Relaxed crystal structures

CuRu3O12 (R3c), relaxed in r2SCAN+U:
{"group": "R3c", "cell": {"a": 8.625, "c": 27.723}, "sites": [["Cu", "6a", 0, 0, 0], ["Ru", "18b", 0.0219, 0.4065, 0.2537], ["O", "18b", 0.1175, 0.2321, 0.5387], ["O", "18b", 0.1367, 0.3712, 0.8987], ["O", "18b", 0.195, 0.4273, 0.2873], ["O", "18b", 0.2347, 0.4441, 0.6222]]}

Cu3Ta7O19 (P63/m), relaxed in r2SCAN+U:
{"group": "P6_3/m", "cell": {"a": 6.232, "c": 20.221}, "sites": [["Ta", "2b", 0, 0, 0], ["Cu", "6g", 0.5, 0, 0], ["Ta", "12i", 0.3057, 0.9705, 0.1566], ["O", "12i", 0.2446, 0.9683, 0.0567], ["O", "6h", 0.2884, 0.925, 0.25], ["O", "12i", 0.4198, 0.3341, 0.1541], ["O", "4e", 0, 0, 0.1634], ["O", "4f", "1/3", "2/3", 0.1378]]}

CuWO4 (P-1), relaxed in r2SCAN+U:
{"group": "P-1", "cell": {"a": 4.719, "b": 5.863, "c": 4.881, "alpha": 91.98, "beta": 92.78, "gamma": 82.64}, "sites": [["Cu", "2i", 0.4951, 0.6574, 0.2466], ["W", "2i", 0.0199, 0.173, 0.2547], ["O", "2i", 0.2504, 0.3523, 0.4276], ["O", "2i", 0.2142, 0.8809, 0.4298], ["O", "2i", 0.7355, 0.3803, 0.0965], ["O", "2i", 0.7843, 0.9099, 0.0526]]}

Cu3WO6 (Pa-3), relaxed in r2SCAN+U:
{"group": "Pa-3", "cell": {"a": 9.799}, "sites": [["W", "8c", 0.1166, 0.1166, 0.1166], ["Cu", "24d", 0.4036, 0.2495, 0.1402], ["O", "24d", 0.1949, 0.0565, 0.9617], ["O", "24d", 0.09, 0.2192, 0.303]]}

CuTiO3 (P-1), relaxed in r2SCAN+U:
{"group": "P-1", "cell": {"a": 5.852, "b": 5.589, "c": 5.277, "alpha": 56, "beta": 56.04, "gamma": 50.81}, "sites": [["Cu", "2i", 0.3573, 0.353, 0.3444], ["Ti", "2i", 0.1461, 0.1453, 0.1542], ["O", "2i", 0.5471, 0.9541, 0.2468], ["O", "2i", 0.1923, 0.5526, 0.9943], ["O", "2i", 0.8941, 0.2338, 0.5803]]}

Cu3Nb2O8 (P-1), relaxed in r2SCAN+U:
{"group": "P-1", "cell": {"a": 5.188, "b": 5.487, "c": 6.03, "alpha": 72.82, "beta": 82.89, "gamma": 65.96}, "sites": [["Cu", "1a", 0, 0, 0], ["Cu", "2i", 0.4602, 0.071, 0.2364], ["Nb", "2i", 0.2207, 0.5424, 0.6529], ["O", "2i", 0.2389, 0.2025, 0.8988], ["O", "2i", 0.265, 0.7439, 0.832], ["O", "2i", 0.8288, 0.6907, 0.5969], ["O", "2i", 0.6393, 0.2626, 0.6325]]}

Cu2Ta4O11 (C2/c), relaxed in r2SCAN+U:
{"group": "C2/c", "cell": {"a": 10.867, "b": 6.176, "c": 12.954, "beta": 106.3}, "sites": [["Cu", "4a", 0, 0, 0], ["Cu", "4b", 0, 0.5, 0], ["Ta", "4c", 0.25, 0.25, 0], ["Ta", "4e", 0, 0.607, 0.25], ["Ta", "8f", 0.181, 0.0615, 0.2521], ["O", "4e", 0, 0.9845, 0.25], ["O", "8f", 0.0816, 0.3621, 0.9074], ["O", "8f", 0.1212, 0.3628, 0.2497], ["O", "8f", 0.1575, 0.2604, 0.7225], ["O", "8f", 0.1606, 0.0856, 0.091], ["O", "8f", 0.2355, 0.0051, 0.9021]]}

CuCrO4 (Cmcm), relaxed in r2SCAN+U:
{"group": "Cmcm", "cell": {"a": 5.422, "b": 8.802, "c": 5.908}, "sites": [["Cu", "4a", 0, 0, 0], ["Cr", "4c", 0, 0.3672, 0.25], ["O", "8f", 0, 0.2627, 0.0312], ["O", "8g", 0.2393, 0.9785, 0.25]]}

Cu3V2O8 (P21/c), relaxed in r2SCAN+U:
{"group": "P2_1/c", "cell": {"a": 6.246, "b": 7.969, "c": 6.409, "beta": 110.84}, "sites": [["Cu", "2a", 0, 0, 0], ["Cu", "4e", 0.2646, 0.2438, 0.3952], ["V", "4e", 0.7468, 0.1172, 0.3553], ["O", "4e", 0.495, 0.2244, 0.2627], ["O", "4e", -0.0223, 0.2384, -0.0437], ["O", "4e", 0.2471, 0.003, 0.4291], ["O", "4e", 0.2316, 0.0092, 0.8582]]}

Cu2V2O7 (P21/c), relaxed in r2SCAN+U:
{"group": "P2_1/c", "cell": {"a": 7.361, "b": 8.096, "c": 9.418, "beta": 106.6}, "sites": [["Cu", "4e", 0.1495, 0.1119, 0.4692], ["Cu", "4e", 0.2912, 0.3814, 0.6829], ["V", "4e", 0.3555, 0.7524, 0.5459], ["V", "4e", 0.1785, 0.025, 0.8139], ["O", "4e", 0.6454, 0.1251, 0.1143], ["O", "4e", 0.4414, 0.1381, 0.3884], ["O", "4e", 0.1668, 0.3571, 0.4628], ["O", "4e", 0.2384, 0.3539, 0.1834], ["O", "4e", 0.6673, 0.3883, 0.3323], ["O", "4e", 0.0288, 0.0729, 0.258], ["O", "4e", 0.8377, 0.3788, -0.0063]]}

Cu2V2O7 (C2/c), relaxed in r2SCAN+U:
{"group": "C2/c", "cell": {"a": 7.72, "b": 8.008, "c": 10.11, "beta": 109.93}, "sites": [["Cu", "8f", 0.1874, 0.0727, 0.485], ["V", "8f", 0.2238, 0.2785, 0.7869], ["O", "4e", 0, 0.636, 0.25], ["O", "8f", 0.123, 0.089, 0.1031], ["O", "8f", 0.2326, 0.0962, 0.8654], ["O", "8f", 0.2358, 0.2514, 0.3712]]}
